Relaxed structures from a DFT study of the aqueous cleavage of the Si-O bond of Si(OH)2(O⁻)-OSiH3 (a cluster model of SiO2 in an alkali) by H3PO4; 3 further explicit waters

They can include metastable forms and fragments. Learned potentials proposed many of the starting structures.

The reactants' complex (14 H, 11 O, 1 P and 2 Si atoms, charge -1, singlet), relaxed in B3LYP-D4 in a continuum of water:
28
pbc="F F F"
O -0.44 2.279 -1.242
Si -0.418 2.221 0.384
O -1.132 0.896 0.995
O 1.133 2.205 0.962
O -1.166 3.545 0.949
Si -2.387 4.637 0.778
O 1.897 -1.474 -0.981
P 0.414 -1.23 -1.522
O 0.201 -2.464 -2.497
O -0.546 -1.292 -0.347
O 0.337 0.02 -2.356
O -0.358 -3.527 1.149
O 0.208 -4.772 -1.214
O 2.421 -0.221 1.279
H -0.935 0.034 0.522
H 1.75 2.882 0.644
H -2.2 5.689 1.802
H -3.694 3.967 0.981
H -2.345 5.238 -0.576
H 2.095 -1.003 -0.113
H 0.222 -3.363 -2.039
H -0.426 -2.659 0.669
H 0.406 -3.431 1.738
H 0.053 -4.438 -0.293
H -0.143 1.445 -1.715
H 1.092 -5.17 -1.197
H 1.989 -0.671 2.021
H 1.973 0.655 1.217

The products' complex (14 H, 11 O, 1 P and 2 Si atoms, charge -1, singlet), relaxed in B3LYP-D4 in a continuum of water:
28
pbc="F F F"
O 0.159 -1.578 1.594
Si -1.198 -0.699 1.773
O -2.245 -0.9 0.545
O -1.867 -1.217 3.168
O -1.701 0.642 -1.597
Si -1.371 0.108 -3.129
O 1.355 2.128 2.018
P -0.049 2.118 1.271
O 0.157 1.768 -0.192
O -0.762 3.387 1.583
O -0.839 0.899 1.959
O 2.616 -0.162 1.639
O 2.068 0.121 -1.085
O 0.944 -2.332 -0.804
H -2.114 -0.376 -0.288
H -2.613 -0.724 3.541
H -2.658 0.03 -3.859
H -0.45 1.048 -3.815
H -0.752 -1.242 -3.103
H 1.888 1.279 1.9
H -0.979 1.137 -1.091
H 0.391 -1.923 0.679
H 2.67 -0.115 0.659
H 1.841 -0.746 1.788
H 2.542 0.503 -1.838
H 1.384 0.788 -0.809
H 0.229 -2.474 -1.443
H 1.356 -1.47 -1.061

An intermediate (14 H, 11 O, 1 P and 2 Si atoms, charge -1, singlet), relaxed in B3LYP-D4 in a continuum of water:
28
pbc="F F F"
O 1.344 1.399 -0.3
Si 0.037 0.435 -0.761
O -1.433 1.07 -1.213
O 0.216 -1.247 -0.53
O 0.583 0.329 -2.405
Si -0.085 0.65 -3.857
O 0.29 -0.101 3.292
P -0.867 -0.271 2.229
O -2.174 0.097 2.843
O -0.876 -1.802 1.784
O -0.472 0.544 0.997
O 2.514 0.367 2.02
O 2.606 -2.093 0.765
O -3.421 1.477 0.744
H -2.09 1.217 -0.497
H 0.338 -1.731 -1.36
H 0.914 0.31 -4.905
H -0.441 2.086 -4.017
H -1.306 -0.16 -4.114
H 1.197 0.074 2.857
H 1.937 1.58 -1.043
H -0.474 -1.88 0.875
H 2.16 0.85 1.236
H 2.699 -0.532 1.657
H 2.367 -2.817 1.364
H 1.769 -1.862 0.306
H -3.088 0.988 1.532
H -4.242 1.025 0.498

An intermediate (14 H, 11 O, 1 P and 2 Si atoms, charge -1, singlet), relaxed in B3LYP-D4 in a continuum of water:
28
pbc="F F F"
O 1.187 -1.622 0.259
Si 0.495 -0.118 0.286
O -0.874 0.153 -0.619
O 0.827 0.975 1.497
O -0.678 -0.945 1.609
Si -0.854 -2.602 1.859
O 2.899 -1.303 -1.784
P 2.579 0.159 -1.985
O 3.913 1.047 -1.759
O 1.606 0.638 -0.844
O 2.057 0.587 -3.329
O -0.542 1.241 -3.087
O -2.976 1.588 0.361
O -2.328 0.617 2.782
H -0.724 0.552 -1.516
H -2.215 1.094 -0.038
H 0.339 -3.17 2.519
H -1.152 -3.29 0.588
H -2.018 -2.713 2.77
H 1.877 -1.717 -0.445
H 4.396 0.818 -0.948
H -1.053 0.745 -3.745
H 0.409 1.009 -3.264
H 1.444 1.666 1.217
H -2.783 2.524 0.199
H -2.646 1.108 1.977
H -1.315 -0.316 2.115
H -1.867 1.275 3.326

A reactant or product on its own (4 H, 7 O, 1 P and 1 Si atoms, charge -1, singlet), relaxed in B3LYP-D4 in a continuum of water:
13
pbc="F F F"
O 0.366 -2.196 -1.224
P -0.874 -1.291 -0.723
O -1.969 -1.297 -1.732
O -1.139 -1.714 0.693
O -0.236 0.196 -0.686
Si 0.401 1.125 0.521
O 0.059 0.369 1.925
O 1.996 1.372 0.299
O -0.19 2.64 0.443
H 0.557 -2.103 -2.172
H -0.421 -0.485 1.763
H 2.593 0.609 0.32
H -1.141 2.775 0.573
